Relaxed structures: P4/mmm NbRu(101) on I41/amd HfSiO4(110)

2 cells of NbRu(101) on 1 of HfSiO4(110), with [11-1] along [1-1-1]; the film is strained by +1.7% and −1.9% in the plane and +0.1% along its normal. The learned potential PET-MAD placed the film on the substrate, for up to three pairs of terminations. DFT then relaxed up to 6 Å on each side of the interface, with the rest of the substrate held and the rest of the film rigid, and the same atoms of each slab alone.

The interface (8 Hf, 12 Nb, 32 O, 12 Ru and 8 Si atoms), relaxed in r2SCAN+rVV10:
72
Lattice="5.5123 0 0 -2.2875 5.0152 0 0 0 44.8" pbc="T T F"
O 4.168 1.078 6.904
O -0.925 3.926 6.888
Si -1.143 2.507 7.685
Hf 0.467 5.013 7.946
O 3.02 2.213 8.637
O 0.192 2.814 8.655
O 1.317 0.427 9.331
O 1.898 4.593 9.342
Si 5.511 0.001 10.186
Hf 1.612 2.509 10.153
O -0.131 1.361 11.043
O 3.36 3.653 11.038
O 2.62 1.363 11.631
O 0.606 3.65 11.634
Si 2.756 0 12.496
Hf -1.144 2.508 12.496
O 4.06 0.442 13.354
O -0.835 4.574 13.354
O 0.308 2.066 13.956
O 2.916 2.949 13.956
Hf 0 0 14.814
Si 1.612 2.508 14.814
O 1.752 1.138 15.672
O 1.473 3.877 15.672
O 4.508 1.138 16.274
O -1.283 3.877 16.274
Hf 2.756 0 17.132
Si -1.144 2.508 17.132
O 3.064 2.066 17.99
O 0.16 2.949 17.99
O 1.304 0.442 18.593
O 1.921 4.574 18.593
Si 0 0 19.45
Hf 1.612 2.508 19.45
O -0.147 1.378 20.297
O 3.37 3.656 20.325
O 2.59 1.376 20.923
O 0.61 3.65 20.904
Si 2.764 0.002 21.754
Hf -1.135 2.508 21.794
O 4.094 0.469 22.557
O -0.792 4.534 22.649
O 0.382 2.036 23.251
O 2.936 2.912 23.322
Hf 0.007 0.021 23.998
Si 1.606 2.526 24.261
O 1.356 4.125 24.723
O 1.922 0.969 24.929
Nb -0.216 4.116 26.313
Nb 3.62 1.608 26.452
Ru 0.662 1.627 26.563
Ru 2.531 3.98 26.564
Ru 2.711 0.357 28.505
Ru -1.143 2.856 28.579
Nb 0.036 0.28 28.839
Nb 1.618 2.804 28.866
Nb 4.054 1.356 30.887
Nb 0.166 3.859 30.887
Ru 1.344 1.291 31.115
Ru 2.942 3.814 31.099
Nb 0.52 0.071 33.236
Ru 3.277 0.071 33.236
Ru -0.622 2.578 33.236
Nb 2.133 2.579 33.236
Nb 4.207 1.251 35.485
Nb 0.307 3.759 35.485
Ru 1.475 1.233 35.586
Ru 3.088 3.74 35.586
Ru -0.475 2.486 37.552
Ru 1.137 4.993 37.552
Nb 2.267 2.506 37.798
Nb -1.633 5.014 37.798

The strained slab of P4/mmm NbRu(101) alone (12 Nb and 12 Ru atoms), relaxed in r2SCAN+rVV10:
24
Lattice="5.5123 0 0 -2.2875 5.0152 0 0 0 25.6" pbc="T T F"
Nb 3.862 1.829 7.123
Nb -0.038 4.337 7.123
Ru 1.082 1.841 7.361
Ru 2.693 4.349 7.361
Ru 3.003 0.611 9.281
Ru -0.897 3.119 9.28
Nb 0.3 0.574 9.46
Nb 1.912 3.082 9.46
Nb 4.256 1.581 11.62
Nb 0.355 4.088 11.62
Ru 1.535 1.559 11.796
Ru 3.146 4.067 11.795
Nb 0.74 0.296 13.933
Ru 3.498 0.296 13.934
Ru -0.402 2.804 13.934
Nb 2.353 2.804 13.933
Nb 4.427 1.476 16.182
Nb 0.527 3.984 16.182
Ru 1.696 1.458 16.284
Ru 3.308 3.966 16.284
Ru 3.645 0.203 18.249
Ru -0.255 2.711 18.249
Nb 0.874 0.224 18.495
Nb 2.487 2.732 18.495
